Relaxed structures: F-43m SiGe(110) on P63/mmc LiO(11-20)

2 cells of SiGe(110) on 1 of LiO(11-20), with [001] along [1-100]; the film is strained by −2.9% and −3.3% in the plane and +2.1% along its normal. The learned potential PET-MAD placed the film on the substrate, for up to three pairs of terminations. DFT then relaxed up to 6 Å on each side of the interface, with the rest of the substrate held and the rest of the film rigid, and the same atoms of each slab alone.

The strained slab of F-43m SiGe(110) alone (Ge24H4Si24), relaxed in r2SCAN+rVV10:
52
Lattice="5.3701 0 0 0 7.5624 0 0 0 38.4" pbc="T T F"
Ge 4.213 1.891 7.44
Ge 4.213 5.672 7.44
Si 3.014 0.001 8.256
Si 3.014 3.781 8.255
Si 5.183 1.89 9.716
Si 5.184 5.671 9.716
Ge 1.237 -0.001 9.815
Ge 1.238 3.78 9.815
Ge 3.935 1.889 11.773
Si 2.537 3.78 11.825
Ge 3.935 5.671 11.773
Si 2.536 7.561 11.825
Si 5.211 1.888 13.801
Ge 1.228 3.779 13.801
Si 5.211 5.669 13.801
Ge 1.228 7.56 13.801
Ge 3.913 1.888 15.798
Si 2.526 3.779 15.798
Ge 3.913 5.669 15.798
Si 2.526 7.56 15.798
Si 5.211 1.888 17.795
Ge 1.228 3.779 17.795
Si 5.211 5.669 17.795
Ge 1.228 7.56 17.795
Ge 3.913 1.888 19.791
Si 2.526 3.779 19.792
Ge 3.913 5.669 19.791
Si 2.526 7.56 19.792
Si 5.211 1.888 21.788
Ge 1.228 3.779 21.788
Si 5.211 5.669 21.788
Ge 1.228 7.56 21.788
Ge 3.913 1.888 23.785
Si 2.526 3.779 23.785
Ge 3.913 5.669 23.785
Si 2.526 7.56 23.785
Si 5.212 1.89 25.778
Ge 1.229 3.78 25.776
Si 5.212 5.671 25.778
Ge 1.229 7.561 25.776
Si 2.521 0.001 27.773
Ge 3.916 1.891 27.77
Si 2.521 3.782 27.773
Ge 3.916 5.672 27.77
Ge 1.214 0.004 29.752
Si 5.209 1.894 29.764
Ge 1.214 3.785 29.752
Si 5.209 5.676 29.764
H 4.276 1.896 30.927
H 4.276 5.677 30.927
H 2.161 0.007 30.962
H 2.161 3.788 30.962
